Relaxed point defects in Mo3Si4Al6 (P63/mmc)

Each is one defect in a periodic cell, named by the atoms that it adds and removes. Nearby atoms may have rearranged, and its site needn't be the most stable one. Unless it was free, the lattice is the bulk crystal's, which may come from another functional.

One Mo vacancy (Al36Mo17Si24), relaxed in r2SCAN:
77
Lattice="7.5809 0 -8.0788 -3.7905 6.5653 -8.0788 3.7905 6.5653 8.0788" pbc="T T T"
Si 3.788 6.472 -12.145
Si 5.329 3.085 -10.156
Mo 2.338 7.434 -10.173
Mo 5.23 7.44 -10.167
Mo 3.802 4.877 -10.088
Si 0 7.004 -10.099
Si 6.042 9.65 -10.041
Al 1.496 5.231 -8.587
Al 6.11 5.263 -8.584
Al 3.777 9.256 -8.588
Si 3.79 6.584 -8.101
Si 7.583 13.038 -8.052
Al 1.448 7.906 -7.603
Al 6.073 7.917 -7.588
Al 7.581 10.393 -7.586
Al 5.279 1.354 -7.506
Al 3.832 3.901 -7.55
Al -1.486 7.917 -7.509
Si 6.211 3.362 -6.058
Mo -2.334 5.716 -6.059
Mo 2.334 5.725 -6.063
Mo 5.275 5.707 -6.062
Si -0.006 6.136 -6.057
Si 7.581 6.134 -6.059
Mo 3.744 8.249 -6.079
Si 5.338 10.04 -6.056
Si 2.262 10.074 -6.069
Mo 6.125 12.281 -6.059
Si 1.529 3.509 -6.049
Al 5.276 1.351 -4.61
Al 3.833 3.898 -4.564
Al -1.489 7.919 -4.612
Al 6.085 7.92 -4.559
Al -0.042 10.466 -4.569
Al 2.342 1.341 -4.515
Al 1.441 7.913 -4.548
Al 9.089 7.917 -4.531
Al 7.581 10.393 -4.532
Si 3.794 6.581 -4.053
Al 7.579 2.731 -3.635
Al -1.453 5.214 -3.558
Al 3.784 9.254 -3.553
Al 0.013 2.691 -3.53
Al 1.476 5.224 -3.549
Al 6.133 5.253 -3.549
Al 9.052 5.263 -3.534
Al 2.295 11.797 -3.531
Al 5.244 11.776 -3.55
Si -0.01 7 -2.095
Si 2.255 3.091 -2.049
Si 5.326 3.091 -1.991
Mo 3.79 4.885 -2.02
Mo 2.328 7.415 -2.017
Mo 5.253 7.415 -2.023
Mo 9.932 7.44 -1.951
Si 1.541 9.647 -1.997
Si 6.039 9.647 -2.042
Mo -0.011 11.442 -2.031
Mo 1.453 0.869 -1.946
Si 7.591 7 -1.945
Al 6.105 5.224 -0.49
Al 9.034 5.214 -0.481
Al 1.448 5.253 -0.491
Al 3.797 9.254 -0.487
Al 2.336 11.776 -0.49
Al 0.002 2.731 -0.405
Si 3.787 6.581 0.013
Al 3.748 3.898 0.525
Al 1.496 7.92 0.519
Al 6.14 7.913 0.509
Si 1.37 3.362 2.019
Mo 2.306 5.707 2.023
Mo 5.247 5.725 2.024
Si 7.587 6.136 2.018
Mo 3.837 8.249 2.039
Si 2.243 10.04 2.016
Si 3.791 6.584 4.061

One Al vacancy (Al35Mo18Si24), relaxed in r2SCAN:
77
Lattice="7.5809 0 -8.0788 -3.7905 6.5653 -8.0788 3.7905 6.5653 8.0788" pbc="T T T"
Si 3.791 6.564 -12.135
Si 5.316 3.076 -10.103
Mo 3.786 4.875 -10.103
Si -0.009 6.983 -10.125
Mo 2.31 7.35 -10.122
Mo 5.27 7.346 -10.124
Si 6.032 9.589 -10.082
Al 1.465 5.242 -8.565
Al 6.11 5.238 -8.565
Si 3.792 6.648 -8.099
Al 5.26 1.347 -7.581
Al 3.792 3.913 -7.583
Al -1.465 7.919 -7.59
Al 1.575 7.999 -7.631
Al 6.007 7.996 -7.632
Al 7.556 10.447 -7.58
Mo 7.576 1.694 -6.059
Mo -2.325 5.735 -6.076
Mo 2.337 5.729 -6.061
Mo 5.245 5.731 -6.058
Si 0.01 6.178 -6.09
Si 7.57 6.181 -6.075
Si 2.301 10.058 -6.093
Si 5.278 10.057 -6.107
Mo 6.12 12.287 -6.061
Si 1.535 3.5 -6.038
Si 6.052 3.504 -6.042
Mo 3.79 8.212 -5.987
Al 7.573 10.455 -4.553
Al 2.325 1.339 -4.535
Al 5.256 1.344 -4.537
Al 3.804 3.89 -4.529
Al -1.464 7.915 -4.54
Al 1.468 7.905 -4.532
Al 6.112 7.913 -4.527
Al 9.043 7.918 -4.533
Al -0.006 10.446 -4.542
Si 3.797 6.573 -4.013
Al -1.471 5.222 -3.562
Al 5.254 11.787 -3.55
Al 0.007 2.688 -3.543
Al 7.579 2.656 -3.452
Al 1.497 5.217 -3.542
Al 6.124 5.223 -3.529
Al 9.033 5.219 -3.535
Al 3.784 9.237 -3.525
Al 2.301 11.779 -3.537
Mo 1.454 0.839 -2.023
Si 5.338 3.026 -1.989
Si 2.275 3.066 -2
Mo 3.825 4.862 -2.003
Si 0.006 6.977 -2.038
Si 7.583 6.958 -2.002
Mo 2.331 7.397 -2.006
Mo 5.245 7.424 -2.008
Mo 9.921 7.427 -2.027
Si 1.51 9.622 -1.994
Si 6.058 9.635 -2.003
Mo -0.033 11.425 -2.016
Al -0.001 2.69 -0.495
Al 1.484 5.215 -0.492
Al 6.18 5.236 -0.498
Al 8.987 5.237 -0.507
Al 3.788 9.252 -0.49
Al 2.304 11.786 -0.505
Si 3.808 6.556 0.007
Si 11.352 6.565 -0.008
Al 3.813 3.882 0.511
Al 1.456 7.914 0.496
Al 6.114 7.911 0.504
Si 1.533 3.499 2.022
Mo 2.323 5.736 2.021
Mo 5.25 5.722 2.035
Si 7.581 6.146 2.024
Mo 3.794 8.258 2.021
Si 2.248 10.06 2.007
Si 3.783 6.56 4.044

One Si vacancy (Al36Mo18Si23), relaxed in r2SCAN:
77
Lattice="7.5809 0 -8.0788 -3.7905 6.5653 -8.0788 3.7905 6.5653 8.0788" pbc="T T T"
Si 3.794 6.569 -16.134
Si 3.781 6.588 -12.112
Si 5.323 3.083 -10.075
Mo 3.791 4.887 -10.096
Si -0.006 6.989 -10.093
Mo 2.318 7.393 -10.093
Mo 5.248 7.449 -10.101
Si 6.088 9.675 -10.106
Al 1.457 5.219 -8.577
Al 6.104 5.262 -8.565
Al 3.793 9.265 -8.581
Si 3.775 6.586 -8.093
Al 5.267 1.338 -7.577
Al 3.778 3.872 -7.593
Al -1.485 7.909 -7.559
Al 1.449 7.912 -7.585
Al 6.102 7.887 -7.554
Al 7.579 10.426 -7.574
Mo 7.582 1.702 -6.055
Si 1.519 3.492 -6.077
Si 6.051 3.516 -6.059
Mo 2.311 5.721 -6.06
Mo 5.147 5.702 -6.072
Mo 3.762 8.25 -6.06
Si 5.317 10.046 -6.061
Mo 6.123 12.28 -6.057
Mo -2.343 5.706 -6.038
Al 7.6 5.956 -6.042
Si -0.018 6.148 -6.046
Si 2.236 10.057 -6.043
Al 6.118 7.854 -4.572
Al 2.308 1.332 -4.53
Al 5.264 1.333 -4.538
Al 3.768 3.872 -4.532
Al 9.036 7.723 -4.505
Al -1.487 7.928 -4.537
Al 1.45 7.918 -4.534
Al 7.573 10.422 -4.526
Al -0.111 10.488 -4.474
Si 3.791 6.568 -4.035
Al -0.022 2.675 -3.554
Al 6.115 5.171 -3.553
Al 7.537 2.734 -3.529
Al -1.475 5.243 -3.53
Al 1.452 5.228 -3.544
Al 3.814 9.235 -3.547
Al 2.321 11.787 -3.546
Al 5.255 11.786 -3.543
Si 0.001 7.015 -2.052
Mo 1.463 0.851 -2.01
Si 2.261 3.071 -2.035
Si 5.348 3.088 -2.029
Mo 3.773 4.879 -2.029
Si 7.633 6.999 -2.048
Mo 2.34 7.414 -2.032
Mo 5.285 7.389 -2.032
Mo 9.956 7.456 -1.993
Si 1.542 9.634 -1.991
Si 6.068 9.626 -2.038
Mo 0.07 11.458 -1.987
Al 9.076 5.241 -0.584
Al 0.001 2.691 -0.488
Al 1.479 5.248 -0.498
Al 6.133 5.219 -0.512
Al 3.81 9.227 -0.494
Al 2.325 11.794 -0.472
Si 3.811 6.569 -0.036
Al 3.801 3.875 0.48
Al 1.482 7.883 0.519
Al 6.127 7.898 0.492
Mo 2.466 5.73 1.949
Mo 5.262 5.73 2.023
Si 7.59 6.128 2.01
Mo 3.806 8.239 2.024
Si 1.509 3.562 2.082
Si 2.241 10.027 2.056
Si 3.737 6.526 4.075
